Relaxed point defects in GeAlTe (P-3m1)

Each is one defect in a periodic cell, named by the atoms that it adds and removes. Nearby atoms may have rearranged, and its site needn't be the most stable one. Unless it was free, the lattice is the bulk crystal's, which may come from another functional.

Te in place of one Al atom (Al17Ge18Te19, charge -5), loosely relaxed in r2SCAN+rVV10:
54
Lattice="-12.1102 0 0 -6.0551 -10.4877 0 -6.0551 3.4959 11.9313" pbc="T T T"
Ge -5.989 -8.187 0.054
Ge -10.096 -8.147 0.446
Ge -4.037 -4.701 0.446
Ge -12.143 -4.637 0.403
Ge -6.079 -1.156 0.427
Ge -2.005 -1.137 0.436
Ge -14.186 -8.226 0.475
Ge -8.065 -4.661 0.465
Ge -10.071 -1.081 0.474
Te -17.44 -8.554 2.51
Al -14.621 -8.644 2.865
Al -10.092 -8.216 2.928
Al -16.261 -4.749 2.925
Al -12.196 -4.617 2.863
Al -8.003 -4.64 2.95
Al -6.121 -1.139 2.895
Al -14.118 -1.003 2.912
Al -9.945 -0.482 2.872
Te -12.194 -9.27 4.046
Te -14.181 -5.986 3.957
Te -16.122 -2.334 4.009
Te -8.177 -2.274 4.04
Te -12.05 -2.214 3.967
Te -10.139 -5.799 4.06
Te -14.332 1.148 4.333
Te -18.212 -5.567 4.408
Te -9.784 0.966 5.134
Te -12.129 -4.665 7.725
Te -8.043 -4.614 7.702
Te -4.069 2.238 7.701
Te -14.129 -8.152 7.787
Te -18.211 -8.146 7.82
Te -16.152 -4.655 7.766
Te -14.145 -1.185 7.752
Te -10.116 -1.167 7.761
Te -6.051 -1.186 7.758
Al -10.046 -5.877 8.869
Al -14.136 -5.83 9.043
Al -12.121 -2.332 9.037
Al -18.188 -5.8 9.079
Al -16.153 -2.33 9.076
Al -8.096 -2.291 9.087
Al -14.168 1.148 9.085
Al -6.099 1.138 9.096
Al -10.103 1.156 9.083
Ge -22.1 -5.886 11.271
Ge -18.174 -5.799 11.53
Ge -14.162 -5.818 11.465
Ge -20.159 -2.383 11.519
Ge -16.147 -2.311 11.539
Ge -12.112 -2.292 11.465
Ge -18.132 1.188 11.533
Ge -14.149 1.175 11.54
Ge -10.082 1.157 11.549
